Relaxed structures: Fm-3m NdSb(100) on I222 Ag2BaSnSe4(001)

5 cells of NdSb(100) on 2 of Ag2BaSnSe4(001), with [01-3] along [110]; the film is strained by +4.7% and +0.0% in the plane and −0.4% along its normal. The learned potential PET-MAD placed the film on the substrate, for up to three pairs of terminations. DFT then relaxed up to 6 Å on each side of the interface, with the rest of the substrate held and the rest of the film rigid, and the same atoms of each slab alone.

The interface (24 Ag, 12 Ba, 20 Nd, 20 Sb, 48 Se and 12 Sn atoms), relaxed in r2SCAN+rVV10:
136
Lattice="7.139 7.4785 0 -7.139 7.4785 0 0 0 50.4" pbc="T T F"
Se -5.154 5.999 7.114
Se 1.985 5.999 7.114
Se -2.003 8.983 7.117
Se 5.136 8.983 7.117
Ag -0.009 0.016 7.266
Ag -0.009 7.494 7.266
Sn -3.577 7.487 8.44
Sn 3.562 7.487 8.44
Ba -0.003 3.743 8.727
Ba -0.003 11.222 8.727
Se -2.147 6.001 9.984
Se 4.992 6.001 9.984
Se -4.997 8.972 9.994
Se 2.142 8.972 9.994
Ag 0.001 0.003 10.19
Ag 0.001 7.482 10.19
Ag -3.568 3.747 11.229
Ag 3.571 3.747 11.229
Se -1.463 2.244 11.324
Se 1.458 5.241 11.323
Se -1.463 9.723 11.324
Se 1.458 12.72 11.323
Sn 0 3.739 12.756
Ba -3.569 7.479 12.756
Ba 3.569 7.479 12.756
Sn 0 11.218 12.756
Se 1.465 2.261 14.209
Ag -3.569 3.739 14.248
Ag 3.569 3.739 14.248
Se -1.465 5.218 14.209
Se 1.465 9.739 14.209
Se -1.465 12.696 14.209
Ag 0 0 15.439
Ag 0 7.479 15.439
Se -5.034 6 15.478
Se 2.105 6 15.478
Se -2.105 8.957 15.478
Se 5.034 8.957 15.478
Ba 0 3.739 16.931
Sn -3.569 7.479 16.931
Sn 3.569 7.479 16.931
Ba 0 11.218 16.931
Ag 0 0 18.423
Se -2.105 6 18.384
Se 5.034 6 18.384
Ag 0 7.479 18.423
Se -5.034 8.957 18.384
Se 2.105 8.957 18.384
Ag -3.569 3.739 19.614
Ag 3.569 3.739 19.614
Se -1.465 2.261 19.653
Se 1.465 5.218 19.653
Se -1.465 9.739 19.653
Se 1.465 12.696 19.653
Sn 0 3.739 21.106
Ba -3.569 7.479 21.106
Ba 3.569 7.479 21.106
Sn 0 11.218 21.106
Se 1.465 2.261 22.558
Ag -3.569 3.739 22.597
Ag 3.569 3.739 22.597
Se -1.465 5.218 22.558
Se 1.465 9.739 22.558
Se -1.465 12.696 22.558
Ag 0 0 23.789
Se -5.034 6 23.828
Se 2.105 6 23.828
Ag 0 7.479 23.789
Se -2.105 8.957 23.828
Se 5.034 8.957 23.828
Ba 0 3.739 25.28
Sn -3.569 7.479 25.28
Sn 3.569 7.479 25.28
Ba 0 11.218 25.28
Se 5.064 5.926 26.645
Se 1.971 8.895 26.622
Se -2.246 5.904 26.74
Se -5.079 8.986 26.684
Ag 0.2 14.675 26.673
Ag -0.047 7.295 26.879
Se -1.716 2.348 27.752
Se -1.351 9.538 27.781
Ag -3.451 11.197 27.86
Ag 3.149 11.079 28.093
Se 1.481 5.194 28.19
Se 1.204 12.73 28.579
Sn -0.241 3.705 29.313
Ba -3.625 7.747 29.401
Ba 5.649 7.005 29.766
Sn 0.033 10.525 29.89
Se 2.764 8.231 30.45
Se -2.557 11.412 30.47
Se 0.817 1.807 30.625
Se -1.819 5.28 30.582
Ag 2.329 5.617 30.88
Ag 3.812 10.537 30.912
Sb -4.081 7.814 33.322
Nd 2.979 7.959 33.307
Nd -2.696 10.918 33.335
Sb 1.57 4.901 33.413
Nd -1.243 6.372 33.403
Sb 5.915 6.432 33.385
Sb 0.112 9.405 33.394
Nd 0.196 1.869 33.472
Nd 1.581 12.361 33.544
Sb -2.704 3.376 33.585
Nd -4.09 7.912 36.548
Sb 0.193 1.919 36.643
Nd 1.619 4.925 36.565
Sb -1.253 6.39 36.608
Nd 5.856 6.407 36.565
Sb 3.018 7.899 36.62
Nd 0.157 9.38 36.572
Sb -2.686 10.896 36.601
Sb 1.596 12.385 36.627
Nd -2.674 3.391 36.653
Nd 0.175 1.91 39.783
Sb -2.676 3.408 39.755
Sb 1.608 4.904 39.755
Nd -1.253 6.397 39.783
Sb 5.891 6.399 39.755
Sb -4.103 7.895 39.755
Nd 3.03 7.893 39.783
Sb 0.18 9.391 39.755
Nd -2.681 10.884 39.783
Nd 1.602 12.38 39.783
Nd -2.68 3.412 42.916
Nd 1.603 4.907 42.916
Nd 5.887 6.403 42.916
Nd -4.108 7.899 42.916
Nd 0.176 9.395 42.916
Sb 0.178 1.915 43.076
Sb -1.249 6.402 43.076
Sb 3.034 7.897 43.076
Sb -2.677 10.889 43.076
Sb 1.606 12.385 43.076

The strained slab of Fm-3m NdSb(100) alone (20 Nd and 20 Sb atoms), relaxed in r2SCAN+rVV10:
40
Lattice="7.139 7.4785 0 -7.139 7.4785 0 0 0 23.04" pbc="T T F"
Sb -2.675 3.412 6.742
Sb 1.608 4.908 6.742
Sb 5.892 6.404 6.742
Sb -4.103 7.899 6.742
Sb 0.181 9.395 6.742
Nd 0.181 1.917 6.918
Nd -1.247 6.404 6.918
Nd 3.036 7.9 6.918
Nd -2.675 10.891 6.918
Nd 1.608 12.387 6.918
Sb 0.18 1.915 10.002
Nd -2.675 3.411 9.953
Nd 1.608 4.907 9.953
Sb -1.247 6.402 10.002
Nd 5.891 6.402 9.953
Nd -4.103 7.898 9.953
Sb 3.036 7.898 10.002
Nd 0.18 9.394 9.953
Sb -2.675 10.89 10.002
Sb 1.608 12.385 10.002
Sb -2.672 3.41 13.135
Sb 1.611 4.906 13.135
Sb 5.895 6.401 13.135
Sb -4.1 7.897 13.135
Sb 0.184 9.393 13.135
Nd 0.178 1.912 13.164
Nd -1.25 6.4 13.164
Nd 3.034 7.895 13.164
Nd -2.677 10.887 13.164
Nd 1.606 12.382 13.164
Nd -2.676 3.414 16.296
Nd 1.607 4.91 16.296
Nd 5.891 6.405 16.296
Nd -4.104 7.901 16.296
Nd 0.179 9.397 16.296
Sb 0.182 1.917 16.457
Sb -1.246 6.404 16.457
Sb 3.038 7.9 16.457
Sb -2.673 10.891 16.457
Sb 1.61 12.387 16.457
